Relaxed structures from a DFT study of GaEt3 adsorbed on hydroxylated monoclinic HfO2(-111), with 2.3 terminal OH, 2.3 bridging OH and 2.3 H2O per nm²

They can include metastable forms and reference structures, such as a clean host or a free molecule. Learned potentials proposed many of the starting structures, and made any amorphous part.

A slab (C6GaH39Hf36O84), relaxed in r2SCAN+rVV10 with the first 54 atoms held:
166
Lattice="11.8704 0 0 -4.9449 11.0328 0 0 0 32" pbc="T T F"
H 5.781 0.335 5.001
H 0.175 4.016 5.002
H 6.436 7.677 5
H 2.74 1.61 5.149
H 3.403 8.965 5.148
O 3.085 2.509 5.249
H 2.27 3.106 5.204
H 9.008 5.277 5.155
O -2.521 6.178 5.25
H 8.532 6.772 5.204
O 3.746 9.864 5.249
H 2.93 10.46 5.204
O 6.57 0.337 5.549
O 7.226 7.679 5.548
O 0.965 4.016 5.55
H 7.351 2.435 5.778
H 1.745 6.111 5.779
H -3.86 9.795 5.774
O 7.866 3.129 6.224
O 2.26 6.805 6.224
O -3.345 10.486 6.223
O 10.631 0.476 6.784
O 5.026 4.154 6.785
O -0.58 7.831 6.784
O 4.208 0.469 6.934
O -1.397 4.146 6.936
O 4.867 7.824 6.936
Hf 9.511 2.274 7.338
Hf 3.906 5.952 7.338
Hf -1.699 9.63 7.337
Hf 3.778 2.548 7.42
Hf -1.828 6.225 7.42
Hf 4.438 9.903 7.42
O 8.237 0.675 7.487
O 2.632 4.353 7.487
O -2.974 8.031 7.483
Hf 6.253 0.118 7.598
O 1.75 1.951 7.561
Hf 0.649 3.796 7.598
O 8.016 5.628 7.565
Hf 6.913 7.473 7.598
O 2.41 9.307 7.561
Hf 0.501 0.396 7.899
Hf 6.766 4.074 7.9
Hf 1.161 7.751 7.899
O 5.815 2.093 8.199
O 0.21 5.771 8.199
O 6.476 9.449 8.198
O -0.583 2.231 8.48
O 5.682 5.909 8.48
O 0.077 9.586 8.479
O 8.479 3.11 8.806
O 2.873 6.789 8.806
O -2.731 10.466 8.805
O 3.749 2.867 9.452
O -1.86 6.543 9.462
O 4.408 10.227 9.456
O 6.625 0.165 9.836
O 1.016 3.859 9.843
O 7.288 7.521 9.841
O 0.199 0.295 10.025
O 6.469 3.975 10.023
O 0.865 7.651 10.024
Hf 5.471 1.993 10.354
Hf -0.152 5.678 10.358
Hf 6.127 9.353 10.356
O 4.86 7.767 10.536
O 4.201 0.416 10.558
Hf -0.266 2.306 10.638
O -1.408 4.089 10.56
Hf 5.999 5.98 10.617
Hf 0.392 9.658 10.623
Hf 8.513 3.488 10.815
Hf 2.913 7.188 10.798
O -1.555 9.039 10.843
Hf -2.702 10.851 10.801
O 9.664 1.678 10.867
O 4.047 5.37 10.851
Hf 8.394 0.097 11.041
Hf 2.793 3.776 11.025
Hf -2.814 7.46 11.053
O 1.769 1.82 11.365
O 8.03 5.49 11.387
O 2.423 9.175 11.386
O 7.239 1.941 11.565
O 1.632 5.634 11.588
O -3.97 9.297 11.568
O 4.495 2.883 11.932
O -1.109 6.543 11.96
O 5.126 10.176 11.95
O -0.207 2.771 12.646
O 6.046 6.441 12.625
O 0.439 10.087 12.627
O 3.265 7.269 12.921
O -2.334 10.939 12.918
O 8.871 3.575 12.95
O 8.045 0.025 13.199
O 2.437 3.695 13.174
O -3.176 7.39 13.202
Hf 1.496 1.706 13.491
Hf 7.76 5.402 13.498
Hf 2.154 9.089 13.514
O 0.186 0.16 13.562
O 6.488 3.843 13.71
Hf 2.016 5.689 13.709
O 0.886 7.526 13.731
Hf 7.614 2.005 13.794
Hf -3.588 9.389 13.777
O 5.638 1.438 13.989
Hf 4.479 3.245 13.955
Hf -1.112 6.941 13.998
Hf 5.153 10.613 13.973
O 0.099 5.108 14.118
Hf 5.005 7.214 14.118
O 6.349 8.788 14.143
Hf -0.606 10.89 14.113
Hf -1.253 3.533 14.169
O 9.654 1.642 14.441
O 3.992 5.319 14.441
O -1.544 8.973 14.422
O 3.234 1.665 14.622
O -2.377 5.349 14.592
O 3.895 9.002 14.626
O 0.388 2.458 15.167
O 6.568 6.177 15.204
O 1.037 9.981 15.204
O -3.579 10.14 15.717
H 1.564 10.623 15.701
O 7.366 2.013 15.856
H 0.878 2.788 15.924
O 1.92 6.261 15.86
H 7.083 6.655 15.87
H 10.941 0.79 16.115
O 5.216 3.443 16.1
H 5.552 4.355 16.091
H 0.977 6.549 16.127
H 6.868 10.521 16.084
O 5.898 10.86 16.079
H 6.046 2.869 16.176
O -0.506 7.028 16.163
H -0.41 7.979 16.313
H 8.16 2.01 16.397
H -0.608 4.317 16.364
H -3.02 9.729 16.381
H -3.326 7.452 16.521
H 9.517 3.982 16.619
H 2.386 5.861 16.598
C -1.407 4.236 17.115
C 8.6 7.119 17.569
Ga -1.529 6.156 17.713
H 7.776 6.413 17.733
H -0.909 2.195 17.797
C -1.041 3.212 18.184
H 7.529 8.886 18.339
H 1.5 7.161 18.379
H -2.582 9.024 18.389
C -3.417 8.322 18.501
H -0.116 3.483 18.698
H 1.368 5.423 18.678
H 10.054 3.156 18.952
C 1.119 6.412 19.08
C -0.388 6.571 19.293
H -3.402 8.009 19.547
H -0.6 7.584 19.651
H 1.693 6.527 20.004
H -0.714 5.904 20.1

A slab (C6GaH39Hf36O84), relaxed in r2SCAN+rVV10 with the first 54 atoms held:
166
Lattice="11.8704 0 0 -4.9449 11.0328 0 0 0 32" pbc="T T F"
H 5.781 0.335 5.001
H 0.175 4.016 5.002
H 6.436 7.677 5
H 2.74 1.61 5.149
H 3.403 8.965 5.148
O 3.085 2.509 5.249
H 2.27 3.106 5.204
H 9.008 5.277 5.155
O -2.521 6.178 5.25
H 8.532 6.772 5.204
O 3.746 9.864 5.249
H 2.93 10.46 5.204
O 6.57 0.337 5.549
O 7.226 7.679 5.548
O 0.965 4.016 5.55
H 7.351 2.435 5.778
H 1.745 6.111 5.779
H -3.86 9.795 5.774
O 7.866 3.129 6.224
O 2.26 6.805 6.224
O -3.345 10.486 6.223
O 10.631 0.476 6.784
O 5.026 4.154 6.785
O -0.58 7.831 6.784
O 4.208 0.469 6.934
O -1.397 4.146 6.936
O 4.867 7.824 6.936
Hf 9.511 2.274 7.338
Hf 3.906 5.952 7.338
Hf -1.699 9.63 7.337
Hf 3.778 2.548 7.42
Hf -1.828 6.225 7.42
Hf 4.438 9.903 7.42
O 8.237 0.675 7.487
O 2.632 4.353 7.487
O -2.974 8.031 7.483
Hf 6.253 0.118 7.598
O 1.75 1.951 7.561
Hf 0.649 3.796 7.598
O 8.016 5.628 7.565
Hf 6.913 7.473 7.598
O 2.41 9.307 7.561
Hf 0.501 0.396 7.899
Hf 6.766 4.074 7.9
Hf 1.161 7.751 7.899
O 5.815 2.093 8.199
O 0.21 5.771 8.199
O 6.476 9.449 8.198
O -0.583 2.231 8.48
O 5.682 5.909 8.48
O 0.077 9.586 8.479
O 8.479 3.11 8.806
O 2.873 6.789 8.806
O -2.731 10.466 8.805
O 3.744 2.861 9.462
O -1.859 6.547 9.457
O 4.408 10.218 9.454
O 6.621 0.179 9.844
O 1.021 3.842 9.84
O 7.285 7.519 9.837
O 0.204 0.295 10.023
O 6.471 3.972 10.024
O 0.859 7.65 10.026
Hf 5.453 2 10.36
Hf -0.139 5.675 10.357
Hf 6.13 9.348 10.356
O -1.404 4.089 10.545
O 4.198 0.413 10.571
Hf -0.264 2.299 10.613
Hf 5.998 5.979 10.622
O 4.862 7.771 10.57
Hf 0.395 9.66 10.638
O 9.651 1.69 10.843
Hf 8.518 3.506 10.799
O 4.048 5.363 10.833
Hf 2.902 7.171 10.803
Hf -2.697 10.84 10.814
O -1.55 9.033 10.858
Hf 8.399 0.097 11.028
Hf -2.816 7.45 11.043
Hf 2.791 3.784 11.052
O 1.768 1.81 11.386
O 8.028 5.494 11.389
O 2.431 9.174 11.37
O 7.236 1.953 11.592
O 1.633 5.619 11.567
O -3.972 9.294 11.568
O 5.158 10.245 11.936
O 4.507 2.89 11.955
O -1.134 6.509 11.952
O -0.225 2.743 12.62
O 6.038 6.384 12.632
O 0.443 10.099 12.645
O 8.862 3.583 12.919
O 3.264 7.252 12.924
O -2.347 10.921 12.95
O 8.048 0.014 13.18
O 2.425 3.707 13.2
O -3.168 7.373 13.202
Hf 1.491 1.718 13.496
Hf 7.757 5.405 13.518
Hf 2.152 9.059 13.495
O 0.852 7.51 13.604
O 0.218 0.161 13.728
Hf 7.611 1.998 13.722
O 6.513 3.835 13.813
Hf 2.017 5.703 13.787
Hf -3.6 9.353 13.797
Hf 4.484 3.254 13.999
Hf -1.115 6.929 13.979
O 6.291 8.79 13.977
Hf 5.137 10.595 13.965
O 5.674 1.421 14.053
Hf -1.261 3.532 14.106
O 0.071 5.107 14.116
Hf 4.997 7.203 14.116
Hf -0.601 10.879 14.167
O 4.064 5.291 14.421
O -1.559 8.987 14.445
O 9.585 1.665 14.473
O 3.218 1.667 14.593
O -2.379 5.311 14.638
O 3.893 9.01 14.623
O 0.311 2.514 15.193
O 6.648 6.313 15.207
O 1.058 9.837 15.17
H 7.169 6.968 15.695
O 1.99 6.337 15.761
H 0.821 2.993 15.858
O -3.857 9.339 15.858
H 1.569 10.264 15.864
O 7.339 2.087 15.952
H 11.131 0.651 16.136
O 5.068 3.287 16.146
H 0.571 6.772 16.119
O -0.38 7.153 16.091
H -0.242 8.111 16.139
O 5.864 10.769 16.109
H 6.472 2.583 16.161
H 6.698 10.2 16.181
H 5.26 4.218 16.321
H 4.92 0.585 16.359
H 2.573 5.921 16.4
H -3.064 9.337 16.401
H 8.035 2.335 16.566
H 3.172 0.298 16.655
H 2.2 3.679 16.717
C 4.137 0.516 17.13
H 1.177 1.542 17.74
Ga 4.138 2.431 17.755
C 2.379 3.367 17.757
H -0.349 9.485 17.771
H 0.256 2.97 18.228
H 6.423 4.607 18.206
C -0.432 10.502 18.172
C 1.24 2.489 18.286
H 2.424 4.299 18.332
H 0.524 10.739 18.645
H 6.362 2.223 19.04
H -1.176 10.464 18.971
C 5.91 4.34 19.137
C 5.483 2.87 19.153
H 5.049 5.01 19.227
H 1.403 2.236 19.336
H 6.596 4.593 19.951
H 5.065 2.62 20.134

A slab (C6GaH39Hf36O84), relaxed in r2SCAN+rVV10 with the first 54 atoms held:
166
Lattice="11.8704 0 0 -4.9449 11.0328 0 0 0 32" pbc="T T F"
H 5.781 0.335 5.001
H 0.175 4.016 5.002
H 6.436 7.677 5
H 2.74 1.61 5.149
H 3.403 8.965 5.148
O 3.085 2.509 5.249
H 2.27 3.106 5.204
H 9.008 5.277 5.155
O -2.521 6.178 5.25
H 8.532 6.772 5.204
O 3.746 9.864 5.249
H 2.93 10.46 5.204
O 6.57 0.337 5.549
O 7.226 7.679 5.548
O 0.965 4.016 5.55
H 7.351 2.435 5.778
H 1.745 6.111 5.779
H -3.86 9.795 5.774
O 7.866 3.129 6.224
O 2.26 6.805 6.224
O -3.345 10.486 6.223
O 10.631 0.476 6.784
O 5.026 4.154 6.785
O -0.58 7.831 6.784
O 4.208 0.469 6.934
O -1.397 4.146 6.936
O 4.867 7.824 6.936
Hf 9.511 2.274 7.338
Hf 3.906 5.952 7.338
Hf -1.699 9.63 7.337
Hf 3.778 2.548 7.42
Hf -1.828 6.225 7.42
Hf 4.438 9.903 7.42
O 8.237 0.675 7.487
O 2.632 4.353 7.487
O -2.974 8.031 7.483
Hf 6.253 0.118 7.598
O 1.75 1.951 7.561
Hf 0.649 3.796 7.598
O 8.016 5.628 7.565
Hf 6.913 7.473 7.598
O 2.41 9.307 7.561
Hf 0.501 0.396 7.899
Hf 6.766 4.074 7.9
Hf 1.161 7.751 7.899
O 5.815 2.093 8.199
O 0.21 5.771 8.199
O 6.476 9.449 8.198
O -0.583 2.231 8.48
O 5.682 5.909 8.48
O 0.077 9.586 8.479
O 8.479 3.11 8.806
O 2.873 6.789 8.806
O -2.731 10.466 8.805
O 3.748 2.867 9.453
O -1.858 6.549 9.464
O 4.41 10.229 9.456
O 6.625 0.167 9.835
O 1.018 3.858 9.84
O 7.289 7.522 9.843
O 0.201 0.295 10.024
O 6.469 3.976 10.023
O 0.865 7.65 10.025
Hf 5.47 1.993 10.354
Hf -0.152 5.678 10.358
Hf 6.127 9.353 10.358
O -1.41 4.089 10.547
O 4.861 7.768 10.539
O 4.199 0.415 10.556
Hf -0.265 2.306 10.625
Hf 6 5.981 10.621
Hf 0.393 9.658 10.622
Hf 8.511 3.493 10.812
Hf 2.913 7.187 10.799
Hf -2.701 10.851 10.803
O 9.665 1.683 10.868
O 4.047 5.369 10.851
O -1.553 9.037 10.853
Hf 8.395 0.1 11.041
Hf 2.793 3.776 11.027
Hf -2.814 7.457 11.058
O 1.765 1.821 11.372
O 8.028 5.493 11.389
O 2.427 9.177 11.382
O 7.239 1.943 11.563
O 1.633 5.631 11.588
O -3.97 9.298 11.572
O 4.492 2.881 11.934
O 5.132 10.188 11.95
O -1.117 6.522 11.966
O -0.198 2.795 12.628
O 6.048 6.438 12.63
O 0.448 10.104 12.621
O 8.868 3.585 12.941
O 3.273 7.272 12.92
O -2.341 10.95 12.921
O 8.043 0.026 13.197
O 2.433 3.698 13.178
O -3.175 7.383 13.213
Hf 1.494 1.718 13.501
Hf 7.764 5.404 13.507
Hf 2.156 9.089 13.507
O 0.19 0.173 13.588
O 6.489 3.845 13.709
Hf 2.019 5.695 13.71
O 0.88 7.528 13.674
Hf 7.613 2.007 13.793
Hf -3.588 9.391 13.782
O 5.639 1.441 13.994
Hf 4.481 3.25 13.959
Hf -1.107 6.942 14.005
Hf 5.15 10.616 13.974
Hf -1.25 3.534 14.132
Hf 5.008 7.218 14.124
O 6.343 8.793 14.125
Hf -0.607 10.896 14.105
O 0.111 5.113 14.163
O 9.658 1.651 14.418
O 3.995 5.315 14.438
O -1.543 8.984 14.393
O 3.229 1.669 14.625
O -2.366 5.332 14.623
O 3.894 9.008 14.625
O 0.349 2.493 15.188
O 6.573 6.185 15.204
O 1.021 9.958 15.202
O -3.597 10.067 15.743
H 1.549 10.576 15.727
O 1.975 6.38 15.829
O 7.37 2.014 15.851
H 0.836 2.93 15.893
H 7.107 6.621 15.886
H 10.975 0.789 16.12
O 5.219 3.435 16.1
H 5.55 4.348 16.105
H 1.024 6.684 16.084
O -0.41 7.176 16.106
H 6.845 10.487 16.107
O 5.892 10.862 16.082
H 6.052 2.862 16.17
H -0.275 8.134 16.159
H 8.157 2.037 16.401
H -3.023 9.657 16.394
H -3.206 7.369 16.477
H 9.5 3.882 16.573
H 2.419 5.957 16.569
H 0.069 4.571 16.974
H 10.408 2.577 17.388
C 10.059 3.613 17.482
H 8.099 6.014 17.461
C 8.666 6.953 17.496
C -0.694 4.617 17.763
Ga -1.276 6.533 17.846
H 1.563 8.004 18.045
H 7.003 8.232 18.183
H 9.309 3.62 18.279
C 8.019 7.939 18.47
H -3.267 8.86 18.56
H -0.183 4.346 18.693
C 1.211 7.627 19.011
H -0.636 8.752 18.996
H 1.562 6.593 19.104
C -0.314 7.712 19.125
H 7.963 7.516 19.476
H 1.729 8.207 19.78
H -0.624 7.439 20.14

A slab (C6GaH39Hf36O84), relaxed in r2SCAN+rVV10 with the first 54 atoms held:
166
Lattice="11.8704 0 0 -4.9449 11.0328 0 0 0 32" pbc="T T F"
H 5.781 0.335 5.001
H 0.175 4.016 5.002
H 6.436 7.677 5
H 2.74 1.61 5.149
H 3.403 8.965 5.148
O 3.085 2.509 5.249
H 2.27 3.106 5.204
H 9.008 5.277 5.155
O -2.521 6.178 5.25
H 8.532 6.772 5.204
O 3.746 9.864 5.249
H 2.93 10.46 5.204
O 6.57 0.337 5.549
O 7.226 7.679 5.548
O 0.965 4.016 5.55
H 7.351 2.435 5.778
H 1.745 6.111 5.779
H -3.86 9.795 5.774
O 7.866 3.129 6.224
O 2.26 6.805 6.224
O -3.345 10.486 6.223
O 10.631 0.476 6.784
O 5.026 4.154 6.785
O -0.58 7.831 6.784
O 4.208 0.469 6.934
O -1.397 4.146 6.936
O 4.867 7.824 6.936
Hf 9.511 2.274 7.338
Hf 3.906 5.952 7.338
Hf -1.699 9.63 7.337
Hf 3.778 2.548 7.42
Hf -1.828 6.225 7.42
Hf 4.438 9.903 7.42
O 8.237 0.675 7.487
O 2.632 4.353 7.487
O -2.974 8.031 7.483
Hf 6.253 0.118 7.598
O 1.75 1.951 7.561
Hf 0.649 3.796 7.598
O 8.016 5.628 7.565
Hf 6.913 7.473 7.598
O 2.41 9.307 7.561
Hf 0.501 0.396 7.899
Hf 6.766 4.074 7.9
Hf 1.161 7.751 7.899
O 5.815 2.093 8.199
O 0.21 5.771 8.199
O 6.476 9.449 8.198
O -0.583 2.231 8.48
O 5.682 5.909 8.48
O 0.077 9.586 8.479
O 8.479 3.11 8.806
O 2.873 6.789 8.806
O -2.731 10.466 8.805
O 3.737 2.845 9.454
O -1.87 6.526 9.456
O 4.408 10.209 9.464
O 6.616 0.162 9.841
O 1.013 3.833 9.835
O 7.282 7.529 9.838
O 0.206 0.287 10.024
O 6.467 3.97 10.02
O 0.861 7.651 10.023
Hf 5.461 1.993 10.357
Hf -0.143 5.67 10.353
Hf 6.128 9.349 10.352
O 4.202 0.411 10.601
Hf -0.266 2.29 10.617
O -1.398 4.088 10.606
Hf 6.001 5.971 10.615
O 4.867 7.774 10.588
Hf 0.389 9.652 10.643
O 9.646 1.678 10.813
Hf 8.509 3.483 10.81
O 4.049 5.359 10.821
Hf 2.904 7.166 10.803
O -1.57 9.04 10.827
Hf -2.695 10.842 10.819
Hf 8.381 0.107 11.036
Hf 2.787 3.777 11.03
Hf -2.819 7.454 11.039
O 1.766 1.8 11.4
O 8.035 5.481 11.386
O 2.44 9.165 11.374
O 7.231 1.938 11.565
O 1.629 5.617 11.553
O -3.984 9.302 11.602
O 4.504 2.903 11.932
O -1.099 6.596 11.925
O 5.188 10.278 11.958
O -0.259 2.616 12.634
O 6.038 6.376 12.619
O 0.419 10.011 12.657
O 8.841 3.541 12.943
O 3.245 7.216 12.925
O -2.371 10.914 12.983
O 8.037 0.005 13.177
O 2.429 3.692 13.16
O -3.177 7.346 13.182
Hf 1.473 1.712 13.533
Hf 7.754 5.376 13.516
Hf 2.145 9.049 13.495
Hf 7.599 1.974 13.805
O 6.484 3.828 13.762
Hf 1.989 5.645 13.781
O 0.902 7.474 13.807
Hf -3.6 9.319 13.808
O 0.002 5.079 13.878
Hf 5.148 10.589 13.946
O 0.248 0.13 13.978
O 5.62 1.414 13.98
Hf 4.477 3.253 13.956
Hf -1.128 6.891 13.951
O 6.299 8.783 14.018
Hf -1.268 3.495 14.108
Hf 5 7.178 14.095
Hf -0.607 10.868 14.195
O -1.546 8.938 14.434
O 9.649 1.594 14.453
O 4.032 5.313 14.468
O 3.204 1.707 14.621
O 9.49 5.3 14.639
O 3.893 8.983 14.599
O 0.408 2.698 15.186
O 6.637 6.269 15.18
O 1.106 9.884 15.169
H 0.915 3.416 15.608
H 7.158 6.9 15.701
O 1.659 5.374 15.829
H 1.563 10.48 15.775
O 7.354 2.03 15.856
O -3.682 8.932 15.903
O 5.151 3.314 16.134
O -0.404 6.977 16.13
H 0.023 7.848 16.137
H -2.768 8.743 16.148
H 6.025 2.79 16.181
H 0.366 6.328 16.189
H 5.134 9.799 16.206
H 11.061 0.287 16.29
H 5.409 4.238 16.264
O 4.079 0.164 16.447
H 8.138 2.053 16.41
H 2.446 5.37 16.381
H 3.576 0.996 16.477
C 5.68 10.491 16.86
H 1.575 1.028 17.099
H -1.252 10.611 17.11
H 8.426 6.486 17.424
H 8.75 0.444 17.473
Ga 7.164 9.379 17.601
H 5.937 7.101 17.666
C 4.7 11.019 17.909
C 1.619 0.879 18.184
C 6.715 7.565 18.286
C 7.932 6.64 18.39
H -2.324 9.961 18.387
H 10.115 0.734 18.551
H 0.716 1.357 18.57
H 2.469 1.451 18.576
H 4.347 10.216 18.562
C -3.307 10.429 18.57
H 7.679 5.647 18.775
H 8.689 7.06 19.058
H 6.26 7.682 19.276
H -3.435 10.328 19.653

A slab (C6GaH39Hf36O84), relaxed in r2SCAN+rVV10 with the first 54 atoms held:
166
Lattice="11.8704 0 0 -4.9449 11.0328 0 0 0 32" pbc="T T F"
H 5.781 0.335 5.001
H 0.175 4.016 5.002
H 6.436 7.677 5
H 2.74 1.61 5.149
H 3.403 8.965 5.148
O 3.085 2.509 5.249
H 2.27 3.106 5.204
H 9.008 5.277 5.155
O -2.521 6.178 5.25
H 8.532 6.772 5.204
O 3.746 9.864 5.249
H 2.93 10.46 5.204
O 6.57 0.337 5.549
O 7.226 7.679 5.548
O 0.965 4.016 5.55
H 7.351 2.435 5.778
H 1.745 6.111 5.779
H -3.86 9.795 5.774
O 7.866 3.129 6.224
O 2.26 6.805 6.224
O -3.345 10.486 6.223
O 10.631 0.476 6.784
O 5.026 4.154 6.785
O -0.58 7.831 6.784
O 4.208 0.469 6.934
O -1.397 4.146 6.936
O 4.867 7.824 6.936
Hf 9.511 2.274 7.338
Hf 3.906 5.952 7.338
Hf -1.699 9.63 7.337
Hf 3.778 2.548 7.42
Hf -1.828 6.225 7.42
Hf 4.438 9.903 7.42
O 8.237 0.675 7.487
O 2.632 4.353 7.487
O -2.974 8.031 7.483
Hf 6.253 0.118 7.598
O 1.75 1.951 7.561
Hf 0.649 3.796 7.598
O 8.016 5.628 7.565
Hf 6.913 7.473 7.598
O 2.41 9.307 7.561
Hf 0.501 0.396 7.899
Hf 6.766 4.074 7.9
Hf 1.161 7.751 7.899
O 5.815 2.093 8.199
O 0.21 5.771 8.199
O 6.476 9.449 8.198
O -0.583 2.231 8.48
O 5.682 5.909 8.48
O 0.077 9.586 8.479
O 8.479 3.11 8.806
O 2.873 6.789 8.806
O -2.731 10.466 8.805
O 3.737 2.846 9.464
O -1.869 6.519 9.458
O 4.395 10.192 9.457
O 6.617 0.162 9.84
O 1.013 3.839 9.841
O 7.276 7.51 9.841
O 0.205 0.295 10.02
O 6.472 3.971 10.023
O 0.863 7.644 10.02
Hf 5.459 1.997 10.365
Hf -0.141 5.67 10.36
Hf 6.119 9.348 10.359
O 4.206 0.416 10.61
Hf -0.267 2.294 10.621
O -1.401 4.092 10.608
Hf 6 5.968 10.63
O 4.871 7.765 10.628
Hf 0.396 9.643 10.616
O 9.643 1.683 10.808
Hf 8.511 3.484 10.81
O 4.041 5.361 10.808
Hf 2.904 7.159 10.813
O -1.567 9.038 10.805
Hf -2.7 10.845 10.804
Hf 8.393 0.098 11.035
Hf 2.789 3.78 11.046
Hf -2.815 7.453 11.033
O 1.768 1.809 11.399
O 8.032 5.478 11.408
O 2.432 9.152 11.397
O 7.233 1.939 11.579
O 1.63 5.613 11.575
O -3.978 9.293 11.56
O 4.525 2.949 11.947
O -1.091 6.605 11.935
O 5.177 10.293 11.93
O -0.26 2.643 12.636
O 0.403 9.977 12.624
O 6.009 6.28 12.664
O 8.822 3.543 12.949
O -2.385 10.892 12.928
O 3.236 7.205 12.953
O 2.435 3.674 13.197
O -3.182 7.35 13.177
O 3.092 11.018 13.173
Hf 1.472 1.697 13.523
Hf 7.753 5.37 13.533
Hf 2.133 9.051 13.529
O 5.595 1.403 13.849
Hf 7.588 1.946 13.796
Hf 1.989 5.634 13.814
Hf -3.621 9.326 13.762
O 0.226 0.136 13.856
O 0.003 5.083 13.901
O 0.898 7.486 13.852
O 6.25 8.757 13.856
Hf 4.475 3.212 13.992
O 6.519 3.811 13.971
Hf -1.134 6.906 13.969
Hf 5.12 10.574 13.968
Hf -1.278 3.498 14.114
Hf 4.982 7.172 14.117
Hf -0.616 10.846 14.09
O 9.622 1.618 14.477
O 4.046 5.285 14.506
O -1.591 8.971 14.469
O 3.213 1.607 14.616
O -2.377 5.314 14.621
O 3.878 8.973 14.639
O 0.383 2.642 15.197
O 1.04 10.011 15.177
O 6.744 6.456 15.276
H 7.206 7.31 15.456
H 1.56 10.74 15.585
H 0.892 3.332 15.657
O 7.215 1.421 15.794
O -4.004 9.045 15.79
O 1.641 5.395 15.853
O -0.442 6.895 16.134
O 5.792 10.587 16.146
H 5.902 2.341 16.169
O 5.086 2.937 16.174
H 0.379 6.294 16.168
H 6.599 9.978 16.171
H 11.091 0.447 16.272
H 7.618 3.893 16.292
H -0.112 7.79 16.296
H 7.974 1.473 16.384
H -3.255 8.995 16.391
H 2.393 5.434 16.451
H 5.37 3.754 16.601
H 4.193 5.368 16.93
H -1.916 4.682 17.042
H 9.703 2.934 17.235
C 7.862 4.137 17.329
H -2.504 7.489 17.342
C 9.36 3.927 17.565
Ga 7.264 6.008 17.625
H 5.246 7.535 17.71
H 7.287 3.431 17.941
C 4.303 5.604 17.995
C 5.457 6.578 18.206
C -3.153 7.24 18.186
H 3.344 6 18.349
H 7.532 9.073 18.372
H 4.463 4.658 18.521
H 9.621 4.004 18.623
H -2.504 6.636 18.833
C -3.623 8.481 18.947
H -2.796 9.143 19.227
H 5.542 6.831 19.269
H 7.739 8.203 19.874
